Relaxed structures from a DFT study of these cases:
- a 2-atom Ni cluster on monolayer 1T-HfS2
- a single Ni adatom on monolayer 1T-HfS2
- a 3-atom Ni cluster on monolayer 1T-HfS2
- a 4-atom Ni cluster on monolayer 1T-HfS2
- a 5-atom Ni cluster on monolayer 1T-HfS2
- a 6-atom Ni cluster on monolayer 1T-HfS2

They can include metastable forms and reference structures, such as a clean host or a free molecule. Learned potentials proposed many of the starting structures, and made any amorphous part.

A slab (Hf16Ni4S32), relaxed in r2SCAN+rVV10:
52
Lattice="14.534 0 0 7.267 12.5868 0 0 0 21.4" pbc="T T F"
S 10.82 2.054 1.923
S 14.615 2.055 1.922
S 3.627 2.117 1.987
S 7.274 2.115 1.989
S 5.45 5.248 1.999
S 9.04 5.215 2.008
S 16.395 5.216 2.009
S 7.253 8.388 2
S 10.876 8.432 1.959
S 14.56 8.428 1.962
S 18.181 8.388 2.001
S 9.063 11.537 1.97
S 12.718 11.528 1.951
S 16.372 11.535 1.974
S 19.983 11.543 2.006
S 12.717 5.238 2.09
Hf 12.718 2.985 3.213
Hf 5.451 3.124 3.422
Hf 3.662 6.295 3.45
Hf 7.237 6.296 3.448
Hf 10.75 6.397 3.365
Hf 14.681 6.391 3.372
Hf 12.718 9.426 3.447
Hf 19.984 9.443 3.427
Hf 9.067 9.482 3.424
Hf 16.367 9.478 3.426
Hf 7.267 12.567 3.436
Hf 10.914 12.585 3.368
Hf 14.523 12.584 3.37
Hf 18.167 12.566 3.44
Hf 1.84 3.138 3.499
Hf 9.06 3.138 3.499
Ni 12.709 5.285 4.378
S 5.45 1.026 4.838
S 10.898 10.503 4.844
S 14.537 10.501 4.846
S 1.92 0.976 4.905
S 8.981 0.977 4.907
S 3.666 4.195 4.893
S 7.235 4.196 4.892
S 5.451 7.356 4.894
S 9.045 7.378 4.889
S 12.714 7.428 4.884
S 16.39 7.376 4.892
S 7.267 10.484 4.885
S 18.168 10.483 4.887
S 12.718 0.993 5.025
S 10.791 4.225 5.075
S 14.64 4.228 5.071
Ni 10.803 1.988 5.229
Ni 14.634 1.985 5.226
Ni 12.722 3.322 5.693

A slab (Hf16Ni4S32, net moment 2 μB), relaxed in r2SCAN+rVV10:
52
Lattice="14.534 0 0 7.267 12.5868 0 0 0 21.4" pbc="T T F"
S 16.375 5.194 1.907
S 14.474 8.415 1.882
S 18.241 8.361 1.94
S 16.371 11.625 1.897
S 3.633 2.073 1.976
S 7.29 2.13 1.984
S 10.914 2.137 2.021
S 14.526 2.077 2.012
S 12.643 5.235 1.992
S 5.487 5.273 2.031
S 9.074 11.495 2.042
S 12.7 11.531 1.974
S 20.003 11.535 2.005
S 9.07 5.271 2.102
S 7.266 8.352 2.111
S 10.877 8.362 2.085
Hf 14.545 6.285 3.225
Hf 16.36 9.481 3.203
Hf 3.634 0.001 3.43
Hf 7.265 0.007 3.387
Hf 10.906 0.022 3.418
Hf 1.819 3.136 3.43
Hf 5.45 3.133 3.39
Hf 18.109 6.252 3.403
Hf 12.718 9.465 3.435
Hf 19.961 9.47 3.441
Hf 0.009 0.001 3.463
Hf 9.099 3.149 3.484
Hf 12.752 3.147 3.464
Hf 10.907 6.288 3.544
Hf 9.075 9.431 3.535
Hf 7.256 6.26 3.553
S 5.472 1.026 4.844
S 16.316 7.548 4.756
S 14.58 10.488 4.781
S 18.112 10.491 4.806
S 1.829 1.046 4.888
S 9.078 1.022 4.867
S 12.71 1.036 4.887
S 3.727 4.084 4.895
S 7.256 4.15 4.924
S 10.918 4.179 4.934
S 14.495 4.205 4.915
S 12.784 7.353 4.922
S 7.235 10.495 4.92
S 10.93 10.502 4.904
S 9.078 7.337 4.979
S 5.359 7.355 4.993
Ni 16.444 4.915 5.508
Ni 14.665 6.433 5.711
Ni 17.937 6.749 5.985
Ni 16.295 6.062 7.494

A slab (Hf16Ni4S32), relaxed in r2SCAN+rVV10:
52
Lattice="14.534 0 0 7.267 12.5868 0 0 0 21.4" pbc="T T F"
S 7.397 2.042 1.78
S 12.833 11.453 1.777
S 5.394 5.33 1.899
S 9.11 5.255 1.913
S 10.906 8.363 1.912
S 8.981 11.544 1.897
S 16.376 11.522 1.929
S 10.98 2.104 1.973
S 3.505 2.172 1.99
S 12.79 5.202 2.024
S 14.57 8.318 1.972
S 7.25 8.4 1.955
S 18.198 8.364 2.046
S 20.022 11.525 2.045
S 14.703 2.122 2.261
S 16.416 5.085 2.261
Hf 5.579 3.13 3.017
Hf 10.981 12.482 3.012
Hf 9.127 3.155 3.327
Hf 12.735 9.398 3.325
Hf 14.572 12.566 3.336
Hf 7.283 6.296 3.363
Hf 10.925 6.279 3.368
Hf 9.09 9.424 3.36
Hf 16.352 9.445 3.402
Hf 18.163 12.584 3.401
Hf 14.5 0.016 3.538
Hf 12.757 3.136 3.51
Hf 14.563 6.262 3.509
Hf 18.137 6.314 3.54
Hf 5.467 9.431 3.457
Hf 1.958 3.066 3.959
S 5.46 1.039 4.722
S 7.283 4.117 4.749
S 10.976 10.514 4.746
S 9.056 1.052 4.792
S 10.86 4.206 4.839
S 9.102 7.332 4.807
S 12.69 7.373 4.838
S 14.517 10.512 4.792
S 12.604 1.034 4.919
S 5.536 7.359 4.935
S 16.306 7.447 4.92
S 7.297 10.406 4.934
S 18.158 10.495 4.855
S 14.453 4.242 5.034
Ni 5.439 5.171 5.117
Ni 9.144 11.587 5.114
Ni 3.326 0.919 5.209
Ni 4.504 2.953 5.215
S 1.262 1.109 5.522
S 3.306 4.645 5.521

A slab (Hf16Ni4S32), relaxed in PBEsol:
52
Lattice="14.3895 0 0 7.1948 12.4617 0 0 0 21.1873" pbc="T T F"
S 16.189 11.424 1.811
S 3.612 2.068 1.946
S 7.175 2.131 1.916
S 10.812 2.13 1.917
S 14.374 2.068 1.946
S 16.188 5.21 1.946
S 14.353 8.264 1.916
S 18.023 8.264 1.916
S 12.534 11.414 1.916
S 19.842 11.414 1.917
S 5.386 5.186 2.004
S 8.993 5.216 1.975
S 12.601 5.186 2.004
S 7.215 8.296 1.975
S 10.771 8.296 1.975
S 8.993 11.435 2.004
Hf 1.798 3.115 3.266
Hf 16.189 9.353 3.27
Hf 14.396 12.458 3.269
Hf 17.981 12.458 3.271
Hf 5.422 3.125 3.435
Hf 8.993 3.102 3.377
Hf 12.564 3.125 3.436
Hf 3.619 6.249 3.435
Hf 7.198 6.233 3.433
Hf 10.788 6.233 3.433
Hf 14.368 6.249 3.434
Hf 8.994 9.342 3.433
Hf 12.603 9.353 3.377
Hf 19.774 9.353 3.378
Hf 7.19 12.434 3.436
Hf 10.797 12.434 3.434
S 5.547 0.952 4.849
S 8.993 0.996 4.756
S 16.189 7.443 4.849
S 14.426 10.406 4.756
S 17.95 10.405 4.756
S 12.441 0.952 4.851
S 7.223 4.141 4.869
S 10.763 4.141 4.869
S 5.399 7.3 4.869
S 8.993 7.269 4.888
S 12.588 7.301 4.869
S 7.169 10.366 4.87
S 10.818 10.367 4.869
S 1.799 0.976 5.074
S 3.652 4.185 5.074
S 14.335 4.186 5.074
Ni 3.774 1.974 5.209
Ni 14.214 1.976 5.211
Ni 16.187 5.396 5.209
Ni 1.8 3.116 5.753

A slab (Hf16Ni4S32), relaxed in rev-vdW-DF2:
52
Lattice="14.5171 0 0 7.2586 12.5722 0 0 0 21.3752" pbc="T T F"
S 16.332 11.525 1.837
S 7.24 2.147 1.942
S 10.907 2.146 1.943
S 14.482 8.34 1.942
S 18.181 8.34 1.942
S 12.649 11.515 1.942
S 20.015 11.515 1.943
S 3.643 2.087 1.974
S 14.504 2.087 1.974
S 5.432 5.231 2.031
S 12.715 5.231 2.031
S 9.073 5.261 2.001
S 16.332 5.254 1.974
S 7.278 8.37 2.001
S 10.868 8.37 2
S 9.073 11.539 2.031
Hf 1.815 3.143 3.3
Hf 16.332 9.437 3.299
Hf 14.524 12.568 3.299
Hf 18.139 12.568 3.3
Hf 9.073 3.13 3.408
Hf 12.714 9.436 3.408
Hf 19.95 9.436 3.409
Hf 5.47 3.149 3.466
Hf 12.676 3.149 3.466
Hf 3.648 6.306 3.466
Hf 7.262 6.288 3.462
Hf 10.884 6.288 3.462
Hf 14.498 6.306 3.465
Hf 9.073 9.425 3.462
Hf 7.251 12.546 3.466
Hf 10.896 12.546 3.465
S 9.073 1.007 4.789
S 14.553 10.497 4.789
S 18.111 10.497 4.789
S 5.602 0.957 4.888
S 12.546 0.957 4.888
S 7.286 4.178 4.903
S 10.86 4.178 4.903
S 9.074 7.334 4.921
S 5.447 7.364 4.904
S 12.699 7.364 4.903
S 16.332 7.516 4.888
S 7.234 10.459 4.903
S 10.913 10.459 4.903
S 1.815 0.968 5.103
S 3.699 4.231 5.104
S 14.447 4.231 5.103
Ni 3.812 1.988 5.257
Ni 14.335 1.991 5.258
Ni 16.33 5.449 5.257
Ni 1.817 3.143 5.793

A slab (Hf16Ni4S32, net moment 2 μB), relaxed in PBEsol:
52
Lattice="14.3895 0 0 7.1948 12.4617 0 0 0 21.1873" pbc="T T F"
S 16.206 5.139 1.849
S 3.598 2.058 1.939
S 7.206 2.101 1.944
S 12.545 5.187 1.946
S 14.346 8.315 1.884
S 18.036 8.29 1.931
S 12.577 11.425 1.934
S 16.199 11.487 1.886
S 10.803 2.103 1.969
S 14.383 2.062 1.965
S 5.432 5.205 1.966
S 8.98 5.206 2.022
S 7.191 8.277 2.04
S 10.778 8.283 2.018
S 8.984 11.392 1.987
S 19.801 11.425 1.961
Hf 14.432 6.199 3.239
Hf 16.186 9.383 3.245
Hf 17.953 6.182 3.324
Hf 0.006 0.007 3.423
Hf 3.594 0.004 3.397
Hf 7.193 0.011 3.368
Hf 10.796 0.019 3.392
Hf 1.804 3.099 3.391
Hf 5.389 3.105 3.381
Hf 9 3.114 3.429
Hf 12.616 3.118 3.423
Hf 12.591 9.377 3.387
Hf 19.774 9.382 3.408
Hf 7.189 6.207 3.492
Hf 10.792 6.213 3.461
Hf 8.988 9.341 3.472
S 5.408 1.019 4.831
S 8.987 1.019 4.846
S 16.142 7.459 4.827
S 14.413 10.388 4.785
S 17.95 10.389 4.802
S 1.809 1.041 4.865
S 12.586 1.028 4.859
S 3.686 4.072 4.881
S 7.189 4.117 4.885
S 10.8 4.142 4.885
S 14.321 4.154 4.907
S 5.362 7.281 4.94
S 8.997 7.263 4.916
S 12.621 7.283 4.892
S 7.177 10.393 4.884
S 10.816 10.394 4.866
Ni 16.239 4.944 5.38
Ni 14.455 6.459 5.777
Ni 17.852 6.67 5.836
Ni 16.162 6.13 7.323

A slab (Hf16Ni4S32, net moment 2 μB), relaxed in rev-vdW-DF2:
52
Lattice="14.5171 0 0 7.2586 12.5722 0 0 0 21.3752" pbc="T T F"
S 16.335 5.198 1.896
S 14.458 8.362 1.917
S 18.208 8.356 1.927
S 16.335 11.609 1.877
S 3.631 2.072 1.961
S 7.267 2.131 1.971
S 10.887 2.132 1.979
S 14.512 2.075 1.97
S 5.479 5.26 2.005
S 12.665 5.255 2.003
S 9.071 11.479 2.018
S 12.687 11.52 1.96
S 19.977 11.52 1.97
S 9.07 5.264 2.076
S 7.266 8.346 2.08
S 10.877 8.347 2.075
Hf 16.331 9.475 3.204
Hf 0.007 0.003 3.438
Hf 3.625 0.001 3.429
Hf 7.254 0.014 3.391
Hf 10.892 0.018 3.401
Hf 1.815 3.134 3.411
Hf 5.43 3.137 3.403
Hf 12.72 3.14 3.418
Hf 18.099 6.245 3.373
Hf 14.567 6.25 3.354
Hf 12.714 9.461 3.424
Hf 19.945 9.463 3.429
Hf 9.074 3.146 3.469
Hf 7.248 6.264 3.541
Hf 10.898 6.264 3.534
Hf 9.07 9.42 3.529
S 16.325 7.565 4.804
S 14.562 10.485 4.801
S 18.099 10.486 4.807
S 1.818 1.048 4.888
S 5.457 1.032 4.86
S 9.071 1.022 4.87
S 12.692 1.033 4.871
S 3.696 4.108 4.913
S 14.459 4.128 4.924
S 7.245 4.15 4.929
S 10.901 4.157 4.931
S 7.229 10.49 4.917
S 10.918 10.49 4.911
S 9.073 7.326 4.979
S 5.391 7.352 4.98
S 12.753 7.355 4.969
Ni 16.348 5.009 5.452
Ni 14.67 6.669 5.924
Ni 17.982 6.717 5.948
Ni 16.325 6.113 7.476

A slab (Hf16Ni5S32), relaxed in r2SCAN+rVV10:
53
Lattice="14.534 0 0 7.267 12.5868 0 0 0 21.4" pbc="T T F"
S 9.052 11.512 1.917
S 12.718 11.511 1.91
S 16.384 11.515 1.913
S 3.632 2.115 2.025
S 7.279 2.117 2.029
S 10.9 2.105 2.008
S 14.536 2.093 2.005
S 9.092 5.238 2.012
S 12.717 5.243 2.007
S 16.342 5.242 2.005
S 5.449 5.253 2.001
S 7.275 8.389 1.979
S 10.904 8.39 1.998
S 14.525 8.394 1.992
S 18.171 8.387 1.978
S 19.991 11.538 1.978
Hf 10.87 12.538 3.283
Hf 14.556 12.537 3.287
Hf 12.717 3.144 3.449
Hf 5.453 3.168 3.441
Hf 16.32 3.156 3.442
Hf 3.635 6.28 3.445
Hf 7.263 6.284 3.446
Hf 10.902 6.292 3.442
Hf 14.531 6.293 3.438
Hf 5.452 9.425 3.384
Hf 9.075 9.423 3.41
Hf 12.712 9.427 3.408
Hf 16.361 9.415 3.399
Hf 18.178 12.571 3.413
Hf 21.783 12.576 3.425
Hf 9.113 3.155 3.457
S 12.713 1.036 4.87
S 3.611 4.207 4.87
S 7.282 4.212 4.878
S 10.921 4.213 4.896
S 14.519 4.215 4.887
S 5.446 7.344 4.866
S 9.078 7.348 4.876
S 12.718 7.352 4.874
S 16.351 7.357 4.873
S 7.195 10.451 4.903
S 18.234 10.46 4.895
S 1.712 1.124 4.978
S 9.213 1.119 4.988
S 10.877 10.431 4.977
S 14.542 10.43 4.962
S 5.457 1.233 5.061
Ni 9.043 11.504 5.222
Ni 16.377 11.491 5.218
Ni 12.712 11.478 5.257
Ni 3.615 0.447 5.683
Ni 7.304 0.459 5.685

A slab (Hf16Ni5S32), relaxed in r2SCAN+rVV10:
53
Lattice="14.534 0 0 7.267 12.5868 0 0 0 21.4" pbc="T T F"
S 5.447 5.193 1.918
S 7.274 8.435 1.912
S 18.162 8.432 1.917
S 3.635 2.117 2.021
S 7.267 2.12 2.015
S 10.904 2.095 2.015
S 14.545 2.095 2.012
S 9.102 5.233 2.004
S 12.719 5.24 2.009
S 16.333 5.228 2.015
S 10.902 8.385 1.989
S 14.54 8.389 1.997
S 12.718 11.542 1.992
S 16.36 11.54 1.988
S 19.98 11.544 1.987
S 9.083 11.552 1.985
Hf 3.652 6.323 3.278
Hf 7.241 6.325 3.272
Hf 7.271 0.001 3.426
Hf 9.091 3.129 3.443
Hf 10.911 6.302 3.429
Hf 14.515 6.3 3.431
Hf 5.449 9.439 3.409
Hf 12.714 9.446 3.43
Hf 9.09 9.46 3.4
Hf 16.34 9.455 3.412
Hf 10.895 12.585 3.434
Hf 18.174 12.578 3.426
Hf 21.786 12.581 3.422
Hf 1.807 3.122 3.453
Hf 5.447 3.128 3.454
Hf 12.719 3.147 3.462
S 1.805 1.022 4.877
S 5.454 1.01 4.872
S 9.088 1.035 4.869
S 12.715 1.044 4.881
S 10.905 4.19 4.881
S 14.526 4.194 4.884
S 12.712 7.357 4.872
S 7.284 10.534 4.906
S 10.904 10.497 4.865
S 14.528 10.501 4.864
S 18.176 10.534 4.91
S 3.609 4.053 5.007
S 7.29 4.067 4.996
S 5.447 7.371 4.995
S 9.236 7.41 4.972
S 16.201 7.391 4.975
Ni 5.447 5.267 5.248
Ni 7.284 8.404 5.23
Ni 18.136 8.403 5.23
Ni 7.79 6.02 5.644
Ni 17.662 6.015 5.659

A slab (Hf16Ni5S32), relaxed in r2SCAN+rVV10:
53
Lattice="14.534 0 0 7.267 12.5868 0 0 0 21.4" pbc="T T F"
S 18.142 8.373 1.926
S 9.124 11.516 1.939
S 19.952 11.555 1.921
S 3.643 2.099 1.991
S 7.271 2.102 1.999
S 10.896 2.089 2.013
S 14.531 2.108 1.992
S 9.076 5.246 2.017
S 12.709 5.249 1.996
S 16.349 5.25 1.985
S 5.457 5.256 2.008
S 7.282 8.383 2.026
S 10.894 8.386 2.003
S 14.529 8.4 1.978
S 12.726 11.546 1.987
S 16.36 11.541 1.992
Hf 19.943 9.443 3.29
Hf 7.284 12.565 3.278
Hf 3.663 0.005 3.432
Hf 7.266 0.002 3.425
Hf 1.835 3.15 3.414
Hf 5.452 3.147 3.437
Hf 9.082 3.144 3.449
Hf 12.693 3.16 3.431
Hf 7.267 6.27 3.45
Hf 14.524 6.272 3.416
Hf 18.149 6.283 3.424
Hf 12.718 9.43 3.409
Hf 16.324 9.444 3.399
Hf 9.1 9.459 3.447
Hf 18.146 12.586 3.442
Hf 10.891 6.309 3.456
S 14.531 4.193 4.849
S 5.469 1.048 4.878
S 9.068 1.046 4.882
S 3.636 4.197 4.867
S 7.266 4.176 4.887
S 10.891 4.202 4.881
S 9.085 7.348 4.884
S 12.72 7.349 4.868
S 16.289 7.302 4.903
S 10.989 10.493 4.916
S 14.54 10.478 4.861
S 1.922 1.171 4.972
S 12.655 1.151 4.977
S 5.452 7.192 4.992
S 7.337 10.447 5.017
S 18.095 10.523 4.973
Ni 18.108 8.393 5.224
Ni 19.963 11.533 5.244
Ni 9.151 11.542 5.269
Ni 14.563 0.459 5.669
Ni 5.839 9.153 5.712

A slab (Hf16Ni5S32, net moment 2 μB), relaxed in r2SCAN+rVV10:
53
Lattice="14.534 0 0 7.267 12.5868 0 0 0 21.4" pbc="T T F"
S 10.936 2.105 1.94
S 3.614 2.095 2.01
S 7.241 2.099 1.954
S 14.528 2.107 2.027
S 5.438 5.249 1.984
S 12.725 5.246 2.032
S 16.339 5.246 2.039
S 9.109 5.261 1.962
S 7.294 8.389 1.958
S 10.941 8.388 2.032
S 14.544 8.398 2.049
S 18.131 8.385 2.002
S 9.089 11.535 1.993
S 12.706 11.514 1.999
S 16.348 11.519 1.963
S 19.983 11.567 1.967
Hf 9.083 3.154 3.331
Hf 5.463 9.429 3.332
Hf 10.877 0.002 3.39
Hf 5.445 3.148 3.414
Hf 3.635 6.298 3.449
Hf 7.269 6.291 3.406
Hf 9.093 9.434 3.444
Hf 7.285 12.573 3.4
Hf 10.909 12.584 3.446
Hf 14.535 12.569 3.38
Hf 16.346 3.146 3.472
Hf 12.71 3.156 3.453
Hf 10.903 6.287 3.452
Hf 14.534 6.306 3.482
Hf 12.739 9.445 3.481
Hf 16.351 9.472 3.49
S 7.282 4.194 4.827
S 5.474 7.352 4.838
S 7.251 10.475 4.834
S 1.815 1.03 4.88
S 5.458 1.047 4.859
S 8.945 1.129 4.881
S 3.645 4.192 4.884
S 10.888 4.233 4.923
S 14.527 4.19 4.91
S 9.066 7.341 4.872
S 12.706 7.334 4.912
S 16.361 7.345 4.912
S 18.263 10.427 4.903
S 10.88 10.492 4.892
S 12.771 1.01 4.965
S 14.485 10.48 4.963
Ni 10.863 2.109 5.276
Ni 16.302 11.539 5.426
Ni 18.535 12.339 6.004
Ni 9.441 0.881 6.96
Ni 17.153 11.411 7.643

A slab (Hf16Ni5S32, net moment 0.4 μB), relaxed in r2SCAN+rVV10:
53
Lattice="14.534 0 0 7.267 12.5868 0 0 0 21.4" pbc="T T F"
S 9.048 11.512 1.906
S 12.717 11.507 1.906
S 16.382 11.512 1.907
S 3.636 2.117 2.034
S 7.265 2.117 2.036
S 10.892 2.101 2.002
S 14.538 2.101 2
S 5.45 5.248 2.012
S 9.088 5.24 2.01
S 12.718 5.247 1.995
S 16.345 5.24 2.01
S 7.27 8.378 1.98
S 10.908 8.394 1.995
S 14.527 8.393 1.996
S 18.166 8.377 1.98
S 19.982 11.534 1.969
Hf 10.87 12.539 3.265
Hf 14.561 12.539 3.269
Hf 12.716 3.149 3.436
Hf 16.319 3.158 3.449
Hf 10.902 6.293 3.437
Hf 14.532 6.291 3.439
Hf 5.452 9.423 3.38
Hf 9.074 9.417 3.402
Hf 12.719 9.42 3.414
Hf 16.365 9.414 3.4
Hf 18.185 12.578 3.41
Hf 21.778 12.578 3.41
Hf 5.451 3.178 3.467
Hf 9.114 3.159 3.453
Hf 3.635 6.281 3.454
Hf 7.266 6.283 3.454
S 12.717 1.039 4.865
S 3.608 4.208 4.886
S 7.292 4.21 4.888
S 10.924 4.213 4.887
S 14.512 4.211 4.887
S 5.45 7.347 4.87
S 12.716 7.348 4.876
S 9.088 7.355 4.879
S 16.348 7.354 4.879
S 7.201 10.455 4.892
S 18.234 10.453 4.891
S 1.703 1.122 4.978
S 9.201 1.123 4.984
S 10.885 10.432 4.976
S 14.553 10.427 4.975
S 5.452 1.24 5.095
Ni 9.042 11.499 5.205
Ni 12.721 11.486 5.232
Ni 16.391 11.499 5.205
Ni 3.604 0.43 5.669
Ni 7.298 0.434 5.673

A slab (Hf16Ni5S32, net moment 2 μB), relaxed in r2SCAN+rVV10:
53
Lattice="14.534 0 0 7.267 12.5868 0 0 0 21.4" pbc="T T F"
S 3.572 2.045 1.907
S 5.407 5.283 1.903
S 9.14 5.25 1.914
S 7.332 2.054 1.957
S 10.9 2.06 1.977
S 14.518 2.065 1.986
S 12.735 5.257 1.979
S 16.347 5.26 1.983
S 10.908 8.409 2.007
S 14.56 8.412 2.034
S 7.239 8.454 1.988
S 9.048 11.52 2.022
S 12.732 11.527 2.003
S 18.183 8.415 2.079
S 16.371 11.544 2.077
S 19.962 11.533 2.081
Hf 5.426 3.123 3.228
Hf 7.288 6.29 3.248
Hf 1.815 3.143 3.396
Hf 12.727 3.15 3.384
Hf 9.107 3.208 3.394
Hf 10.914 6.304 3.412
Hf 14.534 6.292 3.436
Hf 18.149 6.279 3.441
Hf 10.888 12.579 3.422
Hf 14.508 12.583 3.433
Hf 10.908 0.012 3.499
Hf 5.461 9.438 3.534
Hf 9.095 9.413 3.461
Hf 12.719 9.436 3.461
Hf 16.352 9.443 3.516
Hf 7.268 12.576 3.466
S 5.428 1.09 4.806
S 7.079 4.126 4.781
S 3.653 4.159 4.796
S 14.554 4.181 4.848
S 1.832 1.064 4.867
S 5.472 7.289 4.928
S 12.725 7.341 4.883
S 16.353 7.316 4.904
S 9.044 7.393 4.913
S 7.284 10.488 4.927
S 10.908 10.502 4.883
S 14.517 10.503 4.911
S 12.755 1.049 4.958
S 8.994 1.064 5.041
S 11.076 4.242 4.951
S 18.165 10.504 4.955
Ni 10.894 2.131 5.293
Ni 9.407 5.358 5.497
Ni 7.196 6.115 5.741
Ni 8.609 3.099 5.933
Ni 8.386 4.863 7.476

A slab (Hf16Ni5S32, net moment 0.6 μB), relaxed in r2SCAN+rVV10:
53
Lattice="14.534 0 0 7.267 12.5868 0 0 0 21.4" pbc="T T F"
S 14.529 2.23 1.829
S 3.656 2.099 1.917
S 16.339 5.281 1.929
S 18.103 8.385 1.894
S 9.096 11.455 1.944
S 19.963 11.52 1.948
S 7.28 2.086 1.957
S 10.901 2.074 1.982
S 5.464 5.259 1.955
S 9.078 5.256 1.985
S 12.694 5.273 1.964
S 7.292 8.444 2.039
S 14.488 8.42 1.993
S 12.729 11.527 1.987
S 16.361 11.534 2.013
S 10.851 8.427 2.063
Hf 14.578 0.137 3.126
Hf 1.833 3.171 3.33
Hf 19.882 9.395 3.264
Hf 3.642 0.018 3.384
Hf 7.265 0.006 3.427
Hf 10.893 0.005 3.436
Hf 5.455 3.139 3.372
Hf 9.084 3.139 3.406
Hf 12.709 3.176 3.4
Hf 3.618 6.262 3.369
Hf 7.259 6.263 3.421
Hf 10.896 6.287 3.437
Hf 14.514 6.292 3.409
Hf 16.287 9.429 3.421
Hf 9.102 9.433 3.545
Hf 12.705 9.459 3.467
S 1.801 1.124 4.787
S 5.429 1.066 4.845
S 12.776 1.073 4.816
S 3.626 4.189 4.814
S 7.258 4.179 4.849
S 14.549 4.197 4.816
S 9.083 1.058 4.868
S 10.911 4.174 4.859
S 9.136 7.268 4.944
S 12.716 7.337 4.871
S 16.279 7.298 4.899
S 14.529 10.501 4.897
S 5.426 7.245 4.958
S 10.935 10.534 4.951
S 18.101 10.547 5.003
Ni 18.132 8.341 5.181
Ni 9.007 11.567 5.193
Ni 7.272 8.298 5.307
Ni 21.096 11.841 5.297
Ni 19.998 9.779 5.715
S 7.585 10.234 6.188

A slab (Hf16Ni5S32, net moment 0.1 μB), relaxed in PBEsol:
53
Lattice="14.3895 0 0 7.1948 12.4617 0 0 0 21.1873" pbc="T T F"
S 12.591 5.202 1.943
S 7.208 8.286 1.919
S 17.974 8.286 1.919
S 8.963 11.394 1.86
S 12.591 11.391 1.883
S 16.218 11.395 1.86
S 19.786 11.415 1.898
S 3.603 2.097 2.005
S 7.189 2.097 2.005
S 10.779 2.086 1.954
S 14.403 2.086 1.953
S 5.396 5.193 1.959
S 9.001 5.184 1.966
S 16.182 5.185 1.965
S 10.807 8.316 1.961
S 14.375 8.316 1.96
Hf 10.751 12.412 3.235
Hf 14.429 12.412 3.236
Hf 5.396 9.322 3.32
Hf 9.024 3.136 3.424
Hf 12.591 3.122 3.389
Hf 16.158 3.136 3.423
Hf 5.396 3.162 3.44
Hf 3.6 6.222 3.416
Hf 7.192 6.222 3.416
Hf 10.796 6.229 3.405
Hf 14.386 6.229 3.404
Hf 8.975 9.31 3.368
Hf 12.591 9.322 3.402
Hf 16.207 9.31 3.367
Hf 18.017 12.45 3.352
Hf 21.553 12.451 3.351
S 12.591 1.03 4.826
S 5.396 7.275 4.834
S 7.101 10.339 4.849
S 18.08 10.339 4.849
S 3.571 4.171 4.866
S 7.221 4.171 4.867
S 10.82 4.17 4.862
S 14.362 4.17 4.862
S 8.995 7.281 4.859
S 12.591 7.269 4.862
S 16.186 7.282 4.858
S 1.662 1.108 4.966
S 9.132 1.108 4.968
S 10.769 10.333 4.969
S 14.412 10.331 4.969
S 5.396 1.251 5.118
Ni 8.928 11.383 5.161
Ni 12.591 11.4 5.205
Ni 16.252 11.383 5.162
Ni 3.552 0.437 5.66
Ni 7.241 0.441 5.661

A slab (Hf16Ni5S32), relaxed in rev-vdW-DF2:
53
Lattice="14.5171 0 0 7.2586 12.5722 0 0 0 21.3752" pbc="T T F"
S 7.269 8.365 1.943
S 18.136 8.365 1.943
S 9.049 11.505 1.901
S 12.703 11.502 1.92
S 16.356 11.506 1.901
S 19.961 11.527 1.937
S 3.634 2.105 2.035
S 7.254 2.105 2.036
S 10.877 2.098 1.985
S 14.528 2.098 1.984
S 5.444 5.241 1.978
S 9.079 5.229 1.984
S 12.702 5.241 1.964
S 16.327 5.229 1.983
S 10.899 8.39 1.977
S 14.506 8.39 1.976
Hf 5.444 9.407 3.346
Hf 10.852 12.523 3.292
Hf 14.551 12.523 3.294
Hf 12.703 3.148 3.423
Hf 9.104 3.162 3.449
Hf 16.301 3.162 3.447
Hf 3.632 6.277 3.438
Hf 7.256 6.277 3.438
Hf 10.891 6.285 3.425
Hf 14.514 6.284 3.424
Hf 9.056 9.398 3.395
Hf 12.703 9.404 3.418
Hf 16.35 9.398 3.393
Hf 18.171 12.56 3.402
Hf 21.749 12.56 3.402
Hf 5.444 3.191 3.463
S 12.703 1.042 4.871
S 3.602 4.214 4.894
S 7.285 4.215 4.895
S 10.914 4.211 4.892
S 14.491 4.211 4.891
S 5.444 7.339 4.861
S 9.076 7.343 4.883
S 12.703 7.33 4.883
S 16.329 7.343 4.882
S 7.17 10.427 4.889
S 18.234 10.427 4.889
S 1.672 1.132 5.007
S 9.218 1.132 5.01
S 10.869 10.39 5.001
S 14.535 10.388 5
S 5.444 1.277 5.144
Ni 9.021 11.482 5.223
Ni 16.382 11.482 5.223
Ni 12.704 11.488 5.265
Ni 3.587 0.464 5.723
Ni 7.302 0.467 5.724

A slab (Hf16Ni5S32, net moment 2 μB), relaxed in PBEsol:
53
Lattice="14.3895 0 0 7.1948 12.4617 0 0 0 21.1873" pbc="T T F"
S 3.548 2.039 1.886
S 7.246 2.049 1.945
S 10.796 2.046 1.926
S 14.377 2.054 1.941
S 5.369 5.226 1.896
S 9.047 5.198 1.86
S 12.605 5.204 1.942
S 16.18 5.201 1.941
S 7.176 8.351 1.938
S 10.798 8.324 1.961
S 14.41 8.324 1.982
S 18.001 8.325 2.015
S 8.967 11.409 1.968
S 12.602 11.413 1.959
S 16.205 11.427 2.015
S 19.767 11.423 2.009
Hf 7.243 6.221 3.24
Hf 5.362 3.094 3.252
Hf 9.028 3.167 3.337
Hf 10.802 0.005 3.448
Hf 1.794 3.109 3.374
Hf 12.604 3.122 3.358
Hf 10.808 6.244 3.378
Hf 14.387 6.233 3.403
Hf 17.964 6.215 3.393
Hf 9 9.325 3.423
Hf 12.588 9.342 3.42
Hf 14.372 12.448 3.402
Hf 7.201 12.454 3.416
Hf 10.785 12.451 3.392
Hf 16.189 9.347 3.464
Hf 5.41 9.353 3.46
S 1.81 1.048 4.843
S 5.377 1.069 4.796
S 3.605 4.13 4.792
S 7.008 4.099 4.836
S 14.401 4.143 4.831
S 12.638 1.023 4.918
S 10.952 4.203 4.935
S 5.399 7.241 4.894
S 16.19 7.246 4.87
S 8.939 7.343 4.905
S 12.593 7.268 4.86
S 7.205 10.386 4.881
S 10.8 10.396 4.857
S 14.376 10.389 4.878
S 17.989 10.394 4.904
S 8.912 1.019 4.997
Ni 10.8 2.098 5.254
Ni 9.238 5.291 5.386
Ni 8.531 3.005 5.847
Ni 7.04 6.078 5.78
Ni 8.184 4.766 7.331
